Relaxed crystal structures

ZrFe2 (Fd-3m), relaxed in PBEsol:
{"group": "Fd-3m", "origin": 2, "cell": {"a": 6.923}, "sites": [["Zr", "8a", 0.125, 0.125, 0.125], ["Fe", "16d", 0.5, 0.5, 0.5]]}
